Relaxed point defects in Ba4Li3CuAs4 (P63/mmc)

Each is one defect in a periodic cell, named by the atoms that it adds and removes. Nearby atoms may have rearranged, and its site needn't be the most stable one. Unless it was free, the lattice is the bulk crystal's, which may come from another functional.

One interstitial Ba atom (As24Ba25Cu6Li18, charge +1, atomic moments summing to 0.3 μB), loosely relaxed in r2SCAN:
73
Lattice="9.0874 0 -8.9637 -4.5437 7.87 -8.9637 4.5437 7.87 8.9637" pbc="T T T"
Ba 4.44 7.804 -13.484
Ba 0.014 7.878 -13.443
Li 6.816 9.184 -11.397
Li 4.546 5.179 -11.287
As 2.245 6.453 -11.268
As 6.852 6.526 -11.302
As 4.506 10.466 -11.181
Li 2.227 9.157 -11.069
Ba 0.01 7.473 -9.129
Ba 6.862 11.81 -9.076
Ba 6.746 3.918 -9.029
Ba 4.592 7.794 -9.022
Ba 9.027 15.666 -9.024
Ba -0.003 10.408 -7.572
Li 4.672 10.448 -6.886
Li 8.933 2.586 -6.85
As -0.01 5.192 -6.756
As 9.001 5.271 -6.837
Li -2.328 6.47 -6.761
Li 6.814 6.52 -6.773
As 6.908 9.188 -6.832
Cu 9.09 10.465 -6.822
As 9.062 12.995 -6.795
As 4.606 13.124 -6.811
Li 6.788 14.393 -6.784
As 6.702 1.321 -6.74
Cu 4.522 2.59 -6.726
As 4.552 5.121 -6.721
Li 2.307 6.461 -6.736
As -2.591 9.014 -6.736
As 2.557 9.006 -6.731
Cu -0.014 11.942 -4.675
Ba -0.013 7.866 -4.611
Ba 9.069 7.91 -4.555
Ba 6.879 11.741 -4.566
Ba 2.243 3.895 -4.509
Ba 6.741 3.88 -4.488
Ba 10.846 3.955 -4.502
Ba 4.608 7.782 -4.509
Ba 2.769 11.776 -4.495
As -0.009 10.587 -2.649
Li -0.001 13.144 -2.46
Cu -0.079 5.283 -2.366
Li 2.257 9.174 -2.396
As -0.049 2.669 -2.292
Cu 9.081 5.407 -2.276
As 2.196 6.546 -2.332
As 6.859 6.527 -2.3
As 11.271 6.546 -2.268
Li 6.853 9.163 -2.251
Li 11.305 9.189 -2.281
As 9.079 10.476 -2.302
Cu 4.671 12.987 -2.264
As 2.338 14.356 -2.29
As 4.6 10.455 -2.172
Li 2.298 1.295 -2.144
Li 4.515 5.177 -2.143
As 4.533 2.595 -2.036
Ba 1.936 4.085 -0.184
Ba 7.098 4.092 -0.146
Ba -0.034 7.891 -0.101
Ba 2.247 11.763 -0.079
Ba 4.523 7.82 0.01
Ba 9.086 7.917 -0.004
Ba 6.858 11.727 0.003
As 2.198 9.198 2.139
As 6.86 9.192 2.249
Li 4.524 10.478 2.174
Li 2.189 6.588 2.26
Li 6.872 6.578 2.315
As 4.523 5.45 2.39
Ba 2.264 11.77 4.4
Ba 4.539 7.889 4.519

One interstitial Cu atom (As24Ba24Cu7Li18, charge +1), relaxed in r2SCAN:
73
Lattice="9.0874 0 -8.9637 -4.5437 7.87 -8.9637 4.5437 7.87 8.9637" pbc="T T T"
Ba 4.533 7.873 -13.454
As 2.275 6.498 -11.303
Li 4.548 5.205 -11.235
As 6.837 6.556 -11.238
Li 6.825 9.208 -11.188
As 4.547 10.534 -11.234
Li 2.255 9.169 -11.135
Ba 6.772 3.937 -8.968
Ba 0.165 7.391 -8.982
Ba 9.054 7.921 -8.972
Ba 2.325 11.833 -8.955
Ba 6.805 11.829 -8.975
Ba 4.556 7.857 -8.939
Cu -0.771 10.051 -8.931
As -2.12 9.278 -7.024
Li 9.082 2.678 -6.761
Li -2.232 6.53 -6.778
As 6.858 9.213 -6.759
Cu 0.134 10.576 -6.773
As 6.786 1.343 -6.711
Cu 4.551 2.606 -6.705
As 4.54 5.181 -6.708
Li 6.823 6.55 -6.696
As 2.244 9.186 -6.75
Li 4.55 10.519 -6.728
Cu 9.079 10.496 -6.739
As 4.553 13.12 -6.707
As 9.097 13.085 -6.747
Li 6.797 14.418 -6.704
As 0.005 5.185 -6.634
As 9.032 5.281 -6.632
Li 2.278 6.504 -6.586
Ba 2.262 3.889 -4.453
Ba 6.808 3.935 -4.455
Ba -0.027 7.912 -4.523
Ba 4.57 7.872 -4.465
Ba 9.067 7.891 -4.462
Ba 2.29 11.806 -4.494
Ba 6.829 11.773 -4.511
Ba 11.33 11.793 -4.497
Ba 4.528 15.719 -4.478
As 2.207 6.578 -2.356
Cu 9.099 5.249 -2.26
Cu -0.08 5.305 -2.332
As 11.324 6.53 -2.286
Li 2.241 9.2 -2.278
Li 11.332 9.201 -2.25
As -0.01 10.491 -2.263
Cu 4.568 13.019 -2.311
Li 0.01 13.078 -2.256
As 2.334 14.367 -2.253
As -0.027 2.699 -2.247
Li 4.523 5.236 -2.169
As 6.857 6.528 -2.229
Li 6.846 9.182 -2.22
As 4.554 10.519 -2.238
As 9.085 10.486 -2.223
As 4.542 2.615 -2.126
Li 2.309 1.323 -2.036
Ba 1.936 4.319 -0.024
Ba 9.105 7.849 0.002
Ba 4.549 7.883 0.024
Ba 6.85 11.748 0.013
Ba 2.251 11.765 -0.015
As 4.533 5.223 2.225
Li 6.844 6.546 2.239
As 2.219 9.204 2.229
As 6.872 9.199 2.233
Li 4.538 10.501 2.26
Li 2.234 6.595 2.361
Ba 2.285 3.933 4.466
Ba 4.583 7.889 4.519
Ba 4.549 7.876 8.935

As in place of one Li atom (As25Ba24Cu6Li17, charge +2), loosely relaxed in r2SCAN:
72
Lattice="9.0874 0 -8.9637 -4.5437 7.87 -8.9637 4.5437 7.87 8.9637" pbc="T T T"
Ba 4.552 7.913 -13.399
Ba 6.794 11.786 -13.365
Li 4.541 5.216 -11.224
As 2.235 6.536 -11.209
As 6.862 6.533 -11.201
Li 2.244 9.199 -11.179
Li 6.846 9.197 -11.17
As 4.544 10.546 -11.149
Ba 6.816 3.923 -9.095
Ba 0.004 7.841 -9.021
Ba 4.548 7.855 -8.967
Ba 6.826 11.819 -8.945
As 9.054 2.635 -6.973
Cu 4.536 2.689 -6.726
As 4.561 5.19 -6.743
As -0.019 5.288 -6.739
Li -2.304 6.531 -6.738
Li 6.782 6.493 -6.733
Li 2.224 6.556 -6.746
As 2.165 9.216 -6.717
As 6.885 9.161 -6.72
Cu -0.033 10.533 -6.715
Li 4.531 10.535 -6.734
Cu 9.078 10.489 -6.731
As 9.087 13.092 -6.734
As 4.574 13.152 -6.72
Li 6.846 14.394 -6.718
As 6.749 1.417 -6.629
As 9.07 5.141 -6.649
As -2.178 9.237 -6.645
Ba 2.285 3.963 -4.507
Ba 4.546 7.869 -4.475
Ba 2.271 11.826 -4.473
Ba 6.819 11.811 -4.49
Ba 6.827 3.935 -4.394
Ba 0.034 7.831 -4.426
Ba 9.077 7.905 -4.438
Ba 4.518 15.694 -4.427
As 0.002 2.671 -2.381
Li 2.298 1.328 -2.334
Cu 0.001 5.237 -2.276
Li 11.34 9.2 -2.334
As 9.092 10.485 -2.254
As 4.539 2.622 -2.238
Li 4.546 5.218 -2.223
Cu 9.093 5.248 -2.22
As 2.233 6.533 -2.229
As 6.862 6.54 -2.234
As 11.327 6.537 -2.249
Li 2.264 9.211 -2.241
Li 6.829 9.212 -2.236
As 0.005 10.484 -2.236
As 4.545 10.544 -2.248
Li 0.004 13.082 -2.235
Cu 4.552 13.096 -2.242
As 2.312 14.406 -2.24
Ba 2.247 3.908 -0.118
Ba 9.081 7.851 -0.054
Ba 6.805 3.95 0.012
Ba 0.004 7.896 -0.044
Ba 4.544 7.864 -0.005
Ba 2.269 11.819 -0.004
Ba 6.816 11.816 -0.022
As 4.53 5.183 2.233
Li 2.287 6.471 2.228
Li 6.866 6.544 2.231
As 2.201 9.163 2.233
As 6.938 9.221 2.232
Li 4.542 10.542 2.258
Ba 4.548 7.85 4.445
Ba 2.255 11.823 4.44
Ba 4.55 7.895 8.855

As in place of one Li atom (As25Ba24Cu6Li17, charge -2), loosely relaxed in r2SCAN:
72
Lattice="9.0874 0 -8.9637 -4.5437 7.87 -8.9637 4.5437 7.87 8.9637" pbc="T T T"
Ba 6.811 3.964 -13.443
Ba 4.543 7.875 -13.407
As 2.237 6.525 -11.181
As 6.891 6.524 -11.171
Li 2.249 9.202 -11.203
Li 6.857 9.209 -11.206
Li 4.607 5.215 -11.125
As 4.544 10.538 -11.096
Ba 0.03 7.863 -8.999
Ba 4.557 7.879 -8.963
Ba 6.819 11.84 -8.99
Ba 7.018 3.846 -8.82
As 6.466 1.257 -6.735
As 9.063 1.974 -6.732
Cu 4.425 2.651 -6.733
As 4.553 5.204 -6.738
As 0.02 5.258 -6.737
As 9.092 5.633 -6.737
Li -2.227 6.559 -6.733
Li 2.255 6.554 -6.741
Li 6.818 6.648 -6.735
As -1.939 9.138 -6.731
As 2.298 9.218 -6.723
As 6.844 9.282 -6.72
Cu 0.116 10.53 -6.726
Cu 9.084 10.541 -6.731
Li 4.558 10.554 -6.742
As 4.52 13.122 -6.725
As 9.083 13.097 -6.733
Li 6.762 14.421 -6.731
Ba 7.002 3.853 -4.631
Ba 11.159 3.856 -4.644
Ba 2.295 3.944 -4.477
Ba 0.039 7.86 -4.457
Ba 4.552 7.854 -4.487
Ba 9.081 7.916 -4.484
Ba 2.268 11.806 -4.487
Ba 6.824 11.836 -4.476
Ba 4.513 15.729 -4.466
As 0.002 2.67 -2.363
Li 2.299 1.335 -2.251
As 4.547 2.611 -2.252
Li 4.547 5.172 -2.253
Cu 9.077 5.245 -2.257
As 6.845 6.519 -2.26
As 11.284 6.522 -2.296
Li 6.843 9.203 -2.258
Li 11.322 9.207 -2.26
As -0.004 10.514 -2.27
Li -0.056 13.082 -2.336
As 2.311 14.393 -2.273
Cu 0.018 5.247 -2.243
As 2.246 6.515 -2.228
Li 2.251 9.203 -2.246
As 4.546 10.544 -2.248
As 9.098 10.517 -2.226
Cu 4.55 13.117 -2.25
Ba 6.795 3.942 -0.023
Ba 0.011 7.922 -0.013
Ba 4.532 7.853 -0.022
Ba 9.05 7.855 -0.04
Ba 2.26 11.84 -0.022
Ba 6.821 11.804 -0.012
Ba 2.093 3.857 0.142
As 4.537 5.21 2.238
Li 6.82 6.548 2.243
Li 2.274 6.656 2.242
As 6.776 9.194 2.223
As 2.242 9.291 2.219
Li 4.529 10.55 2.243
Ba 4.524 7.873 4.474
Ba 4.53 7.876 8.911

As in place of one Li atom (As25Ba24Cu6Li17, charge +1, atomic moments summing to 0.6 μB), loosely relaxed in r2SCAN:
72
Lattice="9.0874 0 -8.9637 -4.5437 7.87 -8.9637 4.5437 7.87 8.9637" pbc="T T T"
Ba 4.545 7.959 -13.422
Ba 6.771 11.772 -13.386
Li 4.552 5.226 -11.23
As 2.24 6.537 -11.226
As 6.862 6.536 -11.213
Li 2.246 9.195 -11.162
Li 6.851 9.196 -11.157
As 4.547 10.542 -11.107
Ba 6.851 3.905 -9.047
Ba 0.036 7.833 -9.023
Ba 4.549 7.853 -8.96
Ba 6.831 11.832 -8.948
As 6.633 1.356 -6.733
Cu 4.506 2.661 -6.738
As 9.054 2.656 -6.732
As 4.558 5.182 -6.735
As 9.076 5.248 -6.731
As -0.004 5.269 -6.739
Li -2.272 6.535 -6.738
Li 2.238 6.548 -6.739
Li 6.792 6.504 -6.731
As -2.079 9.196 -6.724
As 2.209 9.21 -6.72
As 6.881 9.182 -6.723
Cu 0.017 10.517 -6.721
Li 4.548 10.531 -6.738
Cu 9.084 10.497 -6.731
As 4.554 13.142 -6.721
As 9.09 13.108 -6.731
Li 6.818 14.405 -6.726
Ba 2.285 3.953 -4.503
Ba 4.543 7.865 -4.48
Ba 9.085 7.905 -4.45
Ba 2.272 11.809 -4.477
Ba 6.817 11.821 -4.493
Ba 6.849 3.904 -4.419
Ba 0.049 7.836 -4.437
Ba 4.514 15.702 -4.439
As -0.001 2.67 -2.361
Li 2.301 1.322 -2.31
Cu 0.005 5.242 -2.271
As 6.857 6.527 -2.258
As 11.317 6.534 -2.254
Li 6.828 9.209 -2.252
Li 11.331 9.195 -2.307
As 9.089 10.491 -2.26
Cu 4.549 13.102 -2.251
As 4.544 2.616 -2.249
Li 4.544 5.202 -2.236
Cu 9.092 5.244 -2.225
As 2.236 6.526 -2.232
Li 2.261 9.208 -2.244
As 0.001 10.49 -2.244
As 4.545 10.544 -2.249
Li -0.008 13.095 -2.236
As 2.307 14.406 -2.241
Ba 2.225 3.892 -0.069
Ba 9.056 7.841 -0.062
Ba -0.002 0.087 -0.044
Ba 6.806 3.942 0.012
Ba 0.009 7.905 -0.048
Ba 4.534 7.864 -0.009
Ba 2.269 11.819 -0.009
Ba 6.815 11.815 -0.026
As 4.528 5.177 2.236
Li 2.282 6.492 2.227
Li 6.847 6.543 2.237
As 2.204 9.179 2.229
As 6.882 9.211 2.227
Li 4.541 10.535 2.248
Ba 2.258 11.826 4.449
Ba 4.531 7.848 4.456

As in place of one Li atom (As25Ba24Cu6Li17, charge -1, atomic moments summing to 0.5 μB), loosely relaxed in r2SCAN:
72
Lattice="9.0874 0 -8.9637 -4.5437 7.87 -8.9637 4.5437 7.87 8.9637" pbc="T T T"
Ba 6.802 3.963 -13.462
Ba 4.545 7.926 -13.445
Li 4.581 5.224 -11.178
As 2.238 6.53 -11.2
As 6.876 6.529 -11.192
Li 2.248 9.196 -11.186
Li 6.856 9.201 -11.185
As 4.546 10.538 -11.098
Ba 0.025 7.858 -8.995
Ba 4.558 7.863 -8.957
Ba 6.83 11.834 -8.968
Ba 6.946 3.881 -8.903
As 6.525 1.267 -6.734
As 9.036 2.263 -6.729
Cu 4.44 2.647 -6.736
As 4.555 5.191 -6.735
As 0.016 5.254 -6.738
As 9.094 5.514 -6.732
Li -2.234 6.542 -6.735
Li 2.251 6.548 -6.739
Li 6.814 6.591 -6.733
As -1.997 9.146 -6.727
As 2.273 9.206 -6.722
As 6.856 9.252 -6.72
Cu 0.094 10.522 -6.725
Li 4.56 10.542 -6.742
Cu 9.086 10.528 -6.731
As 4.528 13.122 -6.724
As 9.087 13.103 -6.732
Li 6.775 14.406 -6.727
Ba 6.936 3.877 -4.557
Ba 11.226 3.878 -4.568
Ba 2.293 3.94 -4.493
Ba 0.032 7.858 -4.462
Ba 4.552 7.858 -4.492
Ba 9.082 7.905 -4.49
Ba 2.264 11.803 -4.487
Ba 6.827 11.829 -4.485
Ba 4.513 15.723 -4.465
As 0 2.668 -2.362
Li 2.301 1.328 -2.272
As 4.547 2.614 -2.252
Cu 0.013 5.248 -2.257
As 6.849 6.519 -2.261
As 11.3 6.529 -2.274
Li 6.841 9.202 -2.259
Li 11.324 9.199 -2.28
As -0.004 10.506 -2.26
Li -0.034 13.093 -2.286
As 2.309 14.4 -2.26
Li 4.545 5.182 -2.248
Cu 9.085 5.248 -2.24
As 2.24 6.52 -2.237
Li 2.252 9.203 -2.244
As 4.547 10.541 -2.25
As 9.097 10.508 -2.238
Cu 4.549 13.112 -2.249
Ba -0.004 0.056 -0.019
Ba 6.796 3.937 -0.001
Ba 0.007 7.908 -0.009
Ba 4.535 7.857 -0.01
Ba 9.051 7.855 -0.037
Ba 2.26 11.83 -0.014
Ba 6.825 11.804 -0.014
Ba 2.147 3.874 0.071
As 4.535 5.194 2.237
Li 6.829 6.542 2.24
Li 2.279 6.599 2.235
As 6.808 9.196 2.223
As 2.232 9.254 2.223
Li 4.538 10.543 2.243
Ba 4.53 7.861 4.461

As in place of one Ba atom (As25Ba23Cu6Li18, charge +1), relaxed in r2SCAN:
72
Lattice="9.0874 0 -8.9637 -4.5437 7.87 -8.9637 4.5437 7.87 8.9637" pbc="T T T"
Ba 4.54 7.85 -13.524
Li 4.545 5.175 -11.217
Li 2.226 9.2 -11.224
Li 6.865 9.2 -11.231
As 2.238 6.547 -11.132
As 6.829 6.519 -11.135
As 4.563 10.502 -11.141
Ba 2.366 3.887 -8.871
Ba 6.834 3.855 -8.929
Ba -0.064 7.876 -8.932
Ba 4.541 7.852 -8.939
Ba 9.077 7.951 -8.881
Ba 2.184 11.727 -8.858
Ba 6.856 11.84 -8.929
Li 9.079 2.436 -6.884
Li -2.449 6.663 -6.931
Li 6.999 14.514 -6.939
Cu 4.525 2.583 -6.667
As 4.533 5.189 -6.692
As 9.077 5.209 -6.732
As -0.017 5.257 -6.746
Li 2.233 6.543 -6.742
Li 6.839 6.519 -6.733
As 2.234 9.207 -6.67
As 6.859 9.18 -6.681
Cu -0.015 10.501 -6.655
Li 4.553 10.516 -6.721
Cu 9.111 10.478 -6.671
As 4.569 13.112 -6.743
As 6.698 1.347 -6.591
As -2.178 9.256 -6.576
As 9.109 12.981 -6.606
Ba 6.774 3.881 -4.56
Ba 6.872 11.8 -4.562
Ba 2.263 3.926 -4.477
Ba 11.32 3.948 -4.478
Ba -2.243 3.967 -4.501
Ba 9.107 7.842 -4.469
Ba -0.019 7.891 -4.549
Ba 4.538 7.851 -4.489
Ba 2.269 11.828 -4.467
Ba 4.561 15.669 -4.492
Li 2.304 1.32 -2.259
As 0.006 2.396 -2.223
As 4.523 2.596 -2.229
Cu 8.6 4.953 -2.194
Li 4.558 5.165 -2.207
Cu 0 5.729 -2.19
As 2.256 6.505 -2.2
As 6.849 6.554 -2.202
As 11.602 6.699 -2.165
Li 2.21 9.198 -2.229
Li 6.872 9.209 -2.228
Li 11.345 9.206 -2.245
As 0.004 10.512 -2.227
As 4.528 10.503 -2.212
As 9.115 10.467 -2.231
Cu 5.009 12.835 -2.194
Li 0 13.087 -2.206
As 2.053 14.554 -2.183
Ba 2.244 3.843 0.039
Ba 4.541 7.852 0.012
Ba 9.161 7.861 0.032
Ba 2.236 11.856 0.036
As 4.537 5.183 2.237
Li 2.224 6.507 2.179
Li 6.868 6.529 2.178
As 2.223 9.2 2.236
As 6.858 9.194 2.243
Li 4.531 10.538 2.195
Ba 4.547 7.85 4.305
As 4.554 7.89 7.82

As in place of one Ba atom (As25Ba23Cu6Li18, charge -1), relaxed in r2SCAN:
72
Lattice="9.0874 0 -8.9637 -4.5437 7.87 -8.9637 4.5437 7.87 8.9637" pbc="T T T"
Ba 4.353 7.945 -13.195
Li 4.558 5.199 -11.152
As 6.883 6.556 -11.246
Li 6.929 9.226 -11.205
As 4.725 10.624 -11.228
As 2.21 6.485 -11.093
Li 0.535 8.3 -10.093
Ba 2.293 11.669 -9.126
Ba 6.888 3.939 -8.974
Ba -4.377 7.778 -8.961
Ba 4.488 7.917 -8.988
Ba 6.872 11.828 -8.96
Ba 2.316 3.971 -8.938
As -1.072 7.24 -8.229
Li 1.482 7.105 -7.555
As 6.861 1.311 -6.783
Cu 4.618 2.63 -6.769
Li 9.139 2.591 -6.783
As 4.658 5.159 -6.784
As -2.009 9.161 -6.754
Li 4.593 10.577 -6.762
As 4.588 13.142 -6.759
As 9.182 5.201 -6.737
As -0.102 5.353 -6.653
Li 6.906 6.501 -6.732
As 6.884 9.194 -6.722
As 2.297 9.332 -6.7
Cu 9.079 10.482 -6.692
Cu 0.118 10.553 -6.744
Li 6.835 14.413 -6.723
As 9.03 13.037 -6.604
Li -2.474 6.486 -6.399
Ba 2.326 4.027 -4.565
Ba 4.492 7.808 -4.626
Ba 4.637 0.064 -4.494
Ba 0.104 7.912 -4.475
Ba 9.116 7.855 -4.482
Ba -2.175 11.832 -4.493
Ba 2.366 11.835 -4.503
Ba 6.883 3.85 -4.433
Ba 6.771 11.807 -4.428
Ba 11.322 11.751 -4.398
As 4.495 2.706 -2.367
As 2.363 14.438 -2.445
As 0.053 2.689 -2.258
Cu 0.051 5.26 -2.262
Li 4.581 5.26 -2.297
Cu 9.18 5.273 -2.26
As 6.911 6.527 -2.272
As 11.404 6.553 -2.268
Li 6.841 9.184 -2.257
Li 0.058 13.107 -2.335
Li 2.379 1.328 -2.219
As 2.264 6.561 -2.23
Li 2.314 9.248 -2.201
Li 11.413 9.173 -2.179
As 0.072 10.523 -2.233
As 9.113 10.474 -2.216
As 4.558 10.563 -2.163
Cu 4.549 13.217 -2.176
Ba 2.372 3.921 -0.065
Ba 9.13 7.844 -0.012
Ba 0.032 7.882 -0.006
Ba 4.595 7.868 -0.041
Ba 2.253 11.951 0.008
Li 4.497 10.532 2.147
As 4.597 5.221 2.19
Li 2.303 6.547 2.212
Li 6.885 6.53 2.21
As 2.245 9.232 2.221
As 6.891 9.255 2.213
Ba 4.614 7.918 4.446

As in place of one Ba atom (As25Ba23Cu6Li18, charge -3), relaxed in r2SCAN:
72
Lattice="9.0874 0 -8.9637 -4.5437 7.87 -8.9637 4.5437 7.87 8.9637" pbc="T T T"
Ba 4.534 7.852 -13.516
Li 2.215 9.15 -11.262
Li 6.849 9.096 -11.324
Li 4.564 5.169 -11.177
As 6.85 6.465 -11.195
As 4.528 10.492 -11.166
As 2.238 6.485 -11.147
Ba 6.907 11.807 -9.104
Ba 6.879 3.808 -8.98
Ba 4.553 7.84 -9.005
Ba 9.074 7.804 -8.981
Ba -0.123 7.87 -8.958
Ba 2.268 11.76 -8.956
Li 9.098 2.361 -7.029
Li -2.397 6.614 -6.899
Li 6.899 14.472 -6.882
As -0.027 5.197 -6.778
As 4.558 5.167 -6.752
Li 2.234 6.513 -6.809
Li 6.853 6.497 -6.757
Cu 9.058 10.447 -6.771
Li 4.55 10.511 -6.75
As 9.061 13.014 -6.79
As 4.571 13.088 -6.769
Cu 4.549 2.588 -6.685
As 9.089 5.192 -6.729
As 2.251 9.169 -6.738
As 6.848 9.172 -6.726
Cu 0.011 10.455 -6.667
As 6.669 1.333 -6.434
As -2.126 9.202 -6.415
Ba 11.271 11.813 -4.588
Ba 2.363 3.883 -4.537
Ba 6.878 3.919 -4.492
Ba 0.031 7.766 -4.499
Ba 4.556 7.827 -4.495
Ba 9.121 7.863 -4.469
Ba 6.806 11.819 -4.529
Ba -2.212 11.794 -4.417
Ba 2.159 11.771 -4.389
Ba 4.493 15.681 -4.449
As -0.013 2.781 -2.67
Cu 0.011 5.267 -2.306
As 11.202 6.48 -2.322
As 4.564 10.482 -2.274
Cu 4.575 13.062 -2.251
As 2.408 14.316 -2.302
As 4.499 2.573 -2.194
Li 4.541 5.153 -2.198
Cu 9.051 5.216 -2.241
As 2.263 6.462 -2.234
As 6.844 6.499 -2.216
Li 2.267 9.087 -2.224
Li 6.866 9.151 -2.235
As 0.02 10.296 -2.222
As 9.116 10.453 -2.237
Li 11.495 9.085 -2.076
Li 2.118 1.19 -2.05
Li -0.016 14.683 -0.994
As -0.004 1.477 -0.571
Ba 2.186 11.804 -0.112
Ba 2.213 3.809 0.012
Ba 4.552 7.815 0.016
Ba 9.216 7.866 0.012
Ba 6.809 11.75 -0.014
As 4.553 5.16 2.219
Li 2.241 6.487 2.231
Li 6.862 6.499 2.227
As 2.218 9.159 2.183
As 6.844 9.158 2.191
Li 4.512 10.46 2.273
Ba 4.537 7.715 4.602

As in place of one Ba atom (As25Ba23Cu6Li18, charge -5), loosely relaxed in r2SCAN:
72
Lattice="9.0874 0 -8.9637 -4.5437 7.87 -8.9637 4.5437 7.87 8.9637" pbc="T T T"
Ba 4.445 7.823 -13.491
Ba 6.878 11.894 -13.279
Li 6.855 9.116 -11.477
Li 2.174 9.146 -11.179
As 4.491 10.5 -11.16
Li 4.524 5.16 -11.124
As 2.209 6.504 -11.144
As 6.821 6.459 -11.147
Ba 6.971 3.709 -9.022
Ba 4.555 7.848 -9.009
Ba 9.028 7.798 -8.982
Ba -0.341 7.889 -8.978
Ba 6.836 11.807 -8.972
Ba 2.208 11.735 -8.93
Li 7.91 15.21 -7.824
Li -2.842 6.978 -7.166
Li 9.148 2.32 -6.914
As -0.045 5.237 -6.896
Li 2.19 6.518 -6.914
As 4.548 5.187 -6.823
As 2.181 9.135 -6.764
As 4.385 12.987 -6.762
Cu 4.508 2.638 -6.725
As 9.081 5.185 -6.708
Li 6.852 6.485 -6.737
As 6.826 9.145 -6.657
Cu 9.038 10.418 -6.727
Li 4.458 10.456 -6.712
As 9.029 12.954 -6.749
Cu -0.031 10.452 -6.576
As 6.637 1.413 -6.546
As -2.114 9.297 -6.044
Ba 11.23 11.844 -4.558
Ba 6.746 11.899 -4.598
Ba 4.569 15.648 -4.552
Ba 2.37 3.924 -4.541
Ba 6.859 3.913 -4.499
Ba 0.029 7.648 -4.516
Ba 4.519 7.812 -4.499
Ba 9.178 7.918 -4.359
Ba 2.096 11.706 -4.388
As 0.001 2.853 -2.844
As 2.442 14.289 -2.559
Cu 0.006 5.231 -2.366
Li 6.823 9.179 -2.269
As 4.524 10.47 -2.292
Cu 4.558 13.05 -2.321
As 4.498 2.579 -2.23
Li 4.522 5.155 -2.164
Cu 9.027 5.221 -2.195
As 2.249 6.466 -2.183
As 6.818 6.503 -2.228
Li 2.226 9.092 -2.196
As 9.038 10.477 -2.189
Li 2.025 1.209 -2.114
As 11.233 6.496 -2.134
As 0.001 10.309 -2.119
Li 12.147 8.872 -1.688
Li 0.185 14.406 -1.257
Ba 2.195 11.841 -0.054
As 0.618 0.812 -0.012
Ba 2.151 3.712 0.006
Ba 4.529 7.848 0.023
Ba 6.756 11.749 -0.028
Ba 9.128 7.817 0.085
As 4.486 5.165 2.196
Li 2.201 6.475 2.182
As 2.191 9.15 2.187
As 6.806 9.168 2.204
Li 6.773 6.456 2.324
Li 4.49 10.535 2.408
Ba 4.533 7.822 4.519

As in place of one Ba atom (As25Ba23Cu6Li18, charge -2, atomic moments summing to 0.5 μB), relaxed in r2SCAN:
72
Lattice="9.0874 0 -8.9637 -4.5437 7.87 -8.9637 4.5437 7.87 8.9637" pbc="T T T"
Ba 4.533 7.858 -13.542
Li 6.846 9.09 -11.279
Li 4.562 5.169 -11.198
As 2.249 6.486 -11.172
As 6.853 6.461 -11.202
Li 2.22 9.15 -11.246
As 4.53 10.491 -11.184
Ba 6.903 11.793 -9.094
Ba -0.063 7.849 -8.957
Ba 4.549 7.846 -8.99
Ba 9.083 7.821 -8.967
Ba 2.274 11.757 -8.956
Ba 6.844 3.857 -8.945
Li 9.093 2.447 -7.002
Li -2.385 6.602 -6.931
Li 6.9 14.459 -6.904
As -0.026 5.191 -6.767
Li 2.238 6.508 -6.781
Cu 9.061 10.447 -6.767
As 9.075 13.01 -6.781
As 4.571 13.088 -6.77
Cu 4.541 2.581 -6.694
As 4.549 5.164 -6.739
As 9.089 5.197 -6.719
Li 6.85 6.508 -6.737
As 2.244 9.171 -6.734
As 6.849 9.173 -6.732
Cu 0.018 10.46 -6.686
Li 4.548 10.512 -6.75
As 6.679 1.328 -6.509
As -2.133 9.204 -6.522
Ba 2.357 3.885 -4.55
Ba 11.276 11.801 -4.601
Ba 6.866 3.916 -4.495
Ba 0.022 7.778 -4.509
Ba 4.549 7.836 -4.5
Ba 9.104 7.86 -4.477
Ba 6.801 11.807 -4.54
Ba 4.516 15.675 -4.466
Ba -2.207 11.785 -4.415
Ba 2.174 11.764 -4.398
As -0.013 2.782 -2.551
Cu 0.004 5.255 -2.279
As 2.244 6.454 -2.25
As 11.216 6.484 -2.315
As 4.564 10.487 -2.27
Cu 4.58 13.059 -2.256
As 2.411 14.332 -2.294
As 4.492 2.57 -2.208
Li 4.537 5.153 -2.218
Cu 9.055 5.213 -2.245
As 6.841 6.497 -2.225
Li 2.255 9.083 -2.245
Li 6.866 9.155 -2.247
As 0.011 10.296 -2.243
As 9.13 10.454 -2.239
Li 11.444 9.063 -2.076
Li 2.172 1.169 -2.034
Li -0.016 14.67 -0.978
As -0.01 1.482 -0.49
Ba 2.185 11.783 -0.118
Ba 2.245 3.859 0.039
Ba 4.546 7.822 0.009
Ba 9.165 7.845 0.012
Ba 6.81 11.748 -0.015
As 4.552 5.165 2.224
Li 6.862 6.494 2.226
As 2.224 9.16 2.205
As 6.838 9.154 2.213
Li 4.513 10.459 2.246
Li 2.237 6.499 2.252
Ba 4.543 7.689 4.584
